Relaxed surfaces of CuNiO2 (C2/m)

Miller indices refer to the conventional cell with roughly a = 5.4 Å, b = 2.8 Å, c = 5.6 Å, beta = 116.0°. A slab's termination, or an adsorbate's site, needn't be the most stable one. Unless it was free, the lattice is the bulk crystal's, which may come from another functional.

A (100) slab (6 Cu, 6 Ni and 12 O atoms), relaxed in r2SCAN:
24
Lattice="2.8212 0 0 0 5.5795 0 0 0 27.0462" pbc="T T F"
O 0 0.027 7.251
Cu 1.411 4.255 7.433
Ni 1.411 1.405 7.599
O 0 2.906 7.785
O 1.411 1.303 9.588
Ni 0 2.773 9.889
Cu 0 5.543 9.9
O 1.411 4.234 10.276
O 0 2.546 11.926
Cu 1.411 1.231 12.316
Ni 1.411 4.016 12.315
O 0 5.496 12.705
O 1.411 3.781 14.342
Cu 0 2.466 14.731
Ni 0 5.26 14.733
O 1.411 1.151 15.121
O 0 5.043 16.771
Cu 1.411 3.733 17.148
Ni 1.411 0.924 17.158
O 0 2.394 17.46
O 1.411 0.79 19.263
Ni 0 2.291 19.449
Cu 0 5.021 19.615
O 1.411 3.67 19.797

A (100) slab (4 Cu, 4 Ni and 8 O atoms), relaxed in RPBE:
16
Lattice="2.8804 0 0 0 5.645 0 0 0 22.6122" pbc="T T F"
O 1.44 1.322 7.219
Cu 0 5.568 7.497
Ni 0 2.652 7.673
O 1.44 4.188 7.927
O 0 2.547 9.688
Ni 1.44 4.026 10.044
Cu 1.44 1.174 10.061
O 0 5.482 10.501
O 1.44 3.792 12.112
Cu 0 2.455 12.552
Ni 0 5.248 12.569
O 1.44 1.082 12.925
O 0 5.086 14.686
Ni 1.44 0.977 14.94
Cu 1.44 3.706 15.116
O 0 2.307 15.395

A (100) slab with H added as an adsorbate (8 Cu, 1 H, 8 Ni and 16 O atoms, net moment 0.5 μB), relaxed in RPBE with the first 18 atoms held:
33
Lattice="-5.7608 0 0 -2.8804 -5.645 0 0 0 22.6122" pbc="T T F"
O -7.201 -4.323 5.969
O -4.321 -4.323 5.969
Cu -5.761 -0.077 6.247
Cu -2.88 -0.077 6.247
Ni -5.761 -2.993 6.423
Ni -2.88 -2.993 6.423
O -4.321 -1.457 6.677
O -1.44 -1.457 6.677
O -5.761 -3.098 8.438
O -2.88 -3.098 8.438
Cu -7.201 -4.471 8.811
Cu -4.321 -4.471 8.811
Ni -4.321 -1.619 8.794
Ni -1.44 -1.619 8.794
O -5.761 -0.163 9.251
O -2.88 -0.163 9.251
O -4.321 -1.853 10.862
O -1.44 -1.853 10.862
Cu -5.761 -3.191 11.327
Cu -2.88 -3.198 11.297
Ni -5.761 -0.397 11.308
Ni -2.88 -0.41 11.315
O -7.204 -4.561 11.728
O -4.317 -4.561 11.728
O -2.88 -0.712 13.436
O -5.761 -0.558 13.432
Ni -7.147 -4.83 13.731
Ni -4.374 -4.83 13.731
Cu -4.401 -2.018 13.897
Cu -1.36 -2.018 13.897
O -5.761 -3.49 14.281
O -2.88 -3.485 14.501
H -2.88 -3.54 15.474

A (100) slab with OH added as an adsorbate (8 Cu, 1 H, 8 Ni and 17 O atoms, net moment 0.5 μB), relaxed in RPBE with the first 18 atoms held:
34
Lattice="-5.7608 0 0 -2.8804 -5.645 0 0 0 22.6122" pbc="T T F"
O -7.201 -4.323 5.969
O -4.321 -4.323 5.969
Cu -5.761 -0.077 6.247
Cu -2.88 -0.077 6.247
Ni -5.761 -2.993 6.423
Ni -2.88 -2.993 6.423
O -4.321 -1.457 6.677
O -1.44 -1.457 6.677
O -5.761 -3.098 8.438
O -2.88 -3.098 8.438
Cu -7.201 -4.471 8.811
Cu -4.321 -4.471 8.811
Ni -4.321 -1.619 8.794
Ni -1.44 -1.619 8.794
O -5.761 -0.163 9.251
O -2.88 -0.163 9.251
O -4.321 -1.853 10.862
O -1.44 -1.853 10.862
Cu -5.767 -3.19 11.338
Cu -2.877 -3.191 11.325
Ni -5.758 -0.397 11.308
Ni -2.886 -0.396 11.307
O -4.319 -4.573 11.618
O -7.207 -4.557 11.802
O -5.803 -0.587 13.346
O -2.852 -0.587 13.35
Ni -4.32 -4.706 13.637
Ni -7.194 -4.788 13.784
Cu -1.445 -1.983 13.795
Cu -4.318 -1.94 13.908
O -5.743 -3.343 13.972
O -2.878 -3.378 14.068
O -7.116 -5.324 15.545
H -7.728 -4.758 16.051

A (100) slab (8 Cu, 8 Ni and 16 O atoms), relaxed in RPBE with the first 18 atoms held:
32
Lattice="-5.7608 0 0 -2.8804 -5.645 0 0 0 22.6122" pbc="T T F"
O -7.201 -4.323 5.969
O -4.321 -4.323 5.969
Cu -5.761 -0.077 6.247
Cu -2.88 -0.077 6.247
Ni -5.761 -2.993 6.423
Ni -2.88 -2.993 6.423
O -4.321 -1.457 6.677
O -1.44 -1.457 6.677
O -5.761 -3.098 8.438
O -2.88 -3.098 8.438
Cu -7.201 -4.471 8.811
Cu -4.321 -4.471 8.811
Ni -4.321 -1.619 8.794
Ni -1.44 -1.619 8.794
O -5.761 -0.163 9.251
O -2.88 -0.163 9.251
O -4.321 -1.853 10.862
O -1.44 -1.853 10.862
Cu -5.76 -3.191 11.303
Cu -2.881 -3.191 11.305
Ni -5.76 -0.397 11.32
Ni -2.88 -0.397 11.32
O -7.201 -4.565 11.676
O -4.32 -4.565 11.68
O -5.758 -0.562 13.441
O -2.879 -0.56 13.438
Ni -7.199 -4.667 13.692
Ni -4.319 -4.669 13.695
Cu -4.319 -1.942 13.869
Cu -1.438 -1.94 13.871
O -5.76 -3.342 14.158
O -2.879 -3.339 14.15
